Computed properties of TiAg2Al4 (R-3m)

This crystal was derived from TiPt2Al4 (R-3m; itself a constructed crystal) by replacing Pt by Ag.

Method
We optimised the atoms and lattice with plane-wave r2SCAN in VASP, keeping the symmetry. For comparison we relaxed it with the machine-learned potential MACE-MPA-0.

Computing times, on virtual CPUs of a shared AMD EPYC server
Method | k-points | One run
r2SCAN (VASP) | 11×11×11 | not given
r2SCAN (GPAW) | 11×11×11 | 7.4 min on 8 CPUs
TM (VASP) | 11×11×11 | not given
rSCAN (VASP) | 11×11×11 | not given
MACE-MPA-0 | n/a | under 1 s on 1 CPU
PBEsol+DMFT (w2dynamics) | 10×10×10 | not given
One run is the wall time to compute the 7-atom cell from scratch, at fixed geometry with those k-points, plus any analysis of its bands, orbitals and charges, which differs between methods. DMFT's k-points and times are for primitive cells, which can have fewer atoms, and one run covers its bands and all the iterations of its loop.

The density of states is a broadened average over interpolated bands, and can be 20% or more from the value at the Fermi level itself.

Structure
{"space_group": "R-3m (No. 166, hexagonal axes)", "abc_angstrom": [4.364, 4.364, 21.703], "angles": [90, 90, 120], "sites": [["Al", "6c", 0, 0, 0.1285], ["Al", "6c", 0, 0, 0.3835], ["Ti", "3a", 0, 0, 0], ["Ag", "6c", 0, 0, 0.2487]]}

Properties
Property | Method and value
Formation energy (eV/atom) | r2SCAN gives −0.136, MACE-MPA-0 gives −0.104
Volume per atom (Å³) | r2SCAN gives 17.04, MACE-MPA-0 gives 17.33
Bulk modulus (GPa) | MACE-MPA-0 gives 86
Density of states at E_F (states/eV per atom) | r2SCAN gives 0.36

It has no band gap in r2SCAN, and the states at the Fermi level are mainly Ti d. The force field EAM has no result, as it relaxes the crystal to another structure. Dynamical mean-field theory (PBEsol+DMFT in w2dynamics; U = 3.7 eV and J = 0.57 eV on Ti d) describes the paramagnet at 600 K. Such results depend on U and J. The paramagnet is a Fermi liquid. It has a mass enhancement of 1.2 and no large unscreened d moment.

Stability
At 0 K, MACE-MPA-0 finds a vibration that is very soft or unstable.